Relaxed structures: SrCuO2

In SrCuO2, a fraction x of the Sr atoms was replaced by Ca. Every composition used one cell of 12 atoms with 3 of these sites, and the atoms and the lattice relaxed.

SrCuO2 (Cmmm), relaxed in r2SCAN (our DFT code):
{"group": "Cmmm", "cell": {"a": 5.523, "b": 5.525, "c": 3.449}, "sites": [["Cu", "2d", 0, 0, 0.5], ["O", "4f", 0.25, 0.25, 0.5], ["Sr", "2b", 0, 0.5, 0]]}

SrCuO2 (Cmmm), relaxed in PBEsol (our DFT code):
{"group": "Cmmm", "cell": {"a": 5.492, "b": 5.495, "c": 3.427}, "sites": [["Cu", "2d", 0, 0, 0.5], ["O", "4f", 0.25, 0.25, 0.5], ["Sr", "2b", 0, 0.5, 0]]}

SrCuO2 (started in Cmmm), relaxed in GAM (VASP):
{"group": "C2/m", "cell": {"a": 5.68, "b": 5.684, "c": 3.509, "beta": 90.02}, "sites": [["Cu", "2c", 0, 0, 0.5], ["O", "4f", 0.25, 0.25, 0.5], ["Sr", "2b", 0, 0.5, 0]]}

SrCuO2 (Cmmm), relaxed in HSE06 (our DFT code):
{"group": "Cmmm", "cell": {"a": 5.537, "b": 5.539, "c": 3.442}, "sites": [["Cu", "2d", 0, 0, 0.5], ["O", "4f", 0.25, 0.25, 0.5], ["Sr", "2b", 0, 0.5, 0]]}

SrCuO2 (Cmmm), relaxed in HSE12s+SOC (our DFT code):
{"group": "Cmmm", "cell": {"a": 5.521, "b": 5.522, "c": 3.421}, "sites": [["Cu", "2d", 0, 0, 0.5], ["O", "4f", 0.25, 0.25, 0.5], ["Sr", "2b", 0, 0.5, 0]]}

Sr2CaCu3O6 (C2/m), relaxed in PBEsol (our DFT code):
{"group": "C2/m", "cell": {"a": 8.656, "b": 5.465, "c": 6.382, "beta": 97.96}, "sites": [["Ca", "2b", 0, 0.5, 0], ["Cu", "2d", 0, 0.5, 0.5], ["Cu", "4i", 0.1635, 0, 0.1626], ["O", "4e", 0.25, 0.25, 0], ["O", "8j", 0.0777, 0.2542, 0.323], ["Sr", "4i", 0.1684, 0, 0.6676]]}

Sr2CaCu3O6 (C2/m), relaxed in GAM (VASP):
{"group": "C2/m", "cell": {"a": 8.911, "b": 5.645, "c": 6.576, "beta": 98.35}, "sites": [["Ca", "2b", 0, 0.5, 0], ["Cu", "2d", 0, 0.5, 0.5], ["Cu", "4i", 0.1638, 0, 0.1631], ["O", "4e", 0.25, 0.25, 0], ["O", "8j", 0.0777, 0.2545, 0.3227], ["Sr", "4i", 0.1683, 0, 0.6694]]}

Sr2CaCu3O6 (C2/m), relaxed in HSE06 (our DFT code):
{"group": "C2/m", "cell": {"a": 8.713, "b": 5.506, "c": 6.428, "beta": 98.07}, "sites": [["Ca", "2b", 0, 0.5, 0], ["Cu", "2d", 0, 0.5, 0.5], ["Cu", "4i", 0.1636, 0, 0.1623], ["O", "4e", 0.25, 0.25, 0], ["O", "8j", 0.0779, 0.2536, 0.3235], ["Sr", "4i", 0.1682, 0, 0.668]]}

Sr2CaCu3O6 (C2/m), relaxed in HSE12s+SOC (our DFT code):
{"group": "C2/m", "cell": {"a": 8.671, "b": 5.488, "c": 6.404, "beta": 98.24}, "sites": [["Ca", "2b", 0, 0.5, 0], ["Cu", "2d", 0, 0.5, 0.5], ["Cu", "4i", 0.1637, 0, 0.1622], ["O", "4e", 0.25, 0.25, 0], ["O", "8j", 0.078, 0.2532, 0.3234], ["Sr", "4i", 0.1682, 0, 0.6678]]}

SrCa2Cu3O6 (C2/m), relaxed in PBEsol (our DFT code):
{"group": "C2/m", "cell": {"a": 8.501, "b": 5.434, "c": 6.307, "beta": 99.15}, "sites": [["Ca", "4i", 0.1655, 0, 0.6629], ["Cu", "2d", 0, 0.5, 0.5], ["Cu", "4i", 0.1693, 0, 0.1701], ["O", "4e", 0.25, 0.25, 0], ["O", "8j", 0.0885, 0.2461, 0.343], ["Sr", "2b", 0, 0.5, 0]]}

SrCa2Cu3O6 (C2/m), relaxed in GAM (VASP):
{"group": "C2/m", "cell": {"a": 8.753, "b": 5.603, "c": 6.495, "beta": 99.36}, "sites": [["Ca", "4i", 0.1658, 0, 0.6601], ["Cu", "2d", 0, 0.5, 0.5], ["Cu", "4i", 0.1689, 0, 0.1693], ["O", "4e", 0.25, 0.25, 0], ["O", "8j", 0.0888, 0.2458, 0.3436], ["Sr", "2b", 0, 0.5, 0]]}

SrCa2Cu3O6 (C2/m), relaxed in HSE06 (our DFT code):
{"group": "C2/m", "cell": {"a": 8.56, "b": 5.471, "c": 6.352, "beta": 99.17}, "sites": [["Ca", "4i", 0.1658, 0, 0.6625], ["Cu", "2d", 0, 0.5, 0.5], ["Cu", "4i", 0.1693, 0, 0.1703], ["O", "4e", 0.25, 0.25, 0], ["O", "8j", 0.0885, 0.2465, 0.3425], ["Sr", "2b", 0, 0.5, 0]]}

SrCa2Cu3O6 (C2/m), relaxed in HSE12s+SOC (our DFT code):
{"group": "C2/m", "cell": {"a": 8.52, "b": 5.454, "c": 6.328, "beta": 99.32}, "sites": [["Ca", "4i", 0.1659, 0, 0.6626], ["Cu", "2d", 0, 0.5, 0.5], ["Cu", "4i", 0.1693, 0, 0.1703], ["O", "4e", 0.25, 0.25, 0], ["O", "8j", 0.0884, 0.2466, 0.3425], ["Sr", "2b", 0, 0.5, 0]]}

CaCuO2 (Cmmm), relaxed in r2SCAN (our DFT code):
{"group": "Cmmm", "cell": {"a": 5.42, "b": 5.422, "c": 3.165}, "sites": [["Ca", "2b", 0, 0.5, 0], ["Cu", "2d", 0, 0, 0.5], ["O", "4f", 0.25, 0.25, 0.5]]}

CaCuO2 (Cmmm), relaxed in PBEsol (our DFT code):
{"group": "Cmmm", "cell": {"a": 5.397, "b": 5.399, "c": 3.151}, "sites": [["Ca", "2b", 0, 0.5, 0], ["Cu", "2d", 0, 0, 0.5], ["O", "4f", 0.25, 0.25, 0.5]]}

CaCuO2 (started in Cmmm), relaxed in GAM (VASP):
{"group": "C2/m", "cell": {"a": 5.557, "b": 5.56, "c": 3.242, "beta": 90.03}, "sites": [["Ca", "2b", 0, 0.5, 0], ["Cu", "2c", 0, 0, 0.5], ["O", "4f", 0.25, 0.25, 0.5]]}

CaCuO2 (Cmmm), relaxed in HSE06 (our DFT code):
{"group": "Cmmm", "cell": {"a": 5.433, "b": 5.434, "c": 3.176}, "sites": [["Ca", "2b", 0, 0.5, 0], ["Cu", "2d", 0, 0, 0.5], ["O", "4f", 0.25, 0.25, 0.5]]}

CaCuO2 (started in Cmmm), relaxed in HSE12s+SOC (our DFT code):
{"group": "P4/mmm", "cell": {"a": 3.83, "c": 3.158}, "sites": [["Ca", "1c", 0.5, 0.5, 0], ["Cu", "1b", 0, 0, 0.5], ["O", "2e", 0, 0.5, 0.5]]}
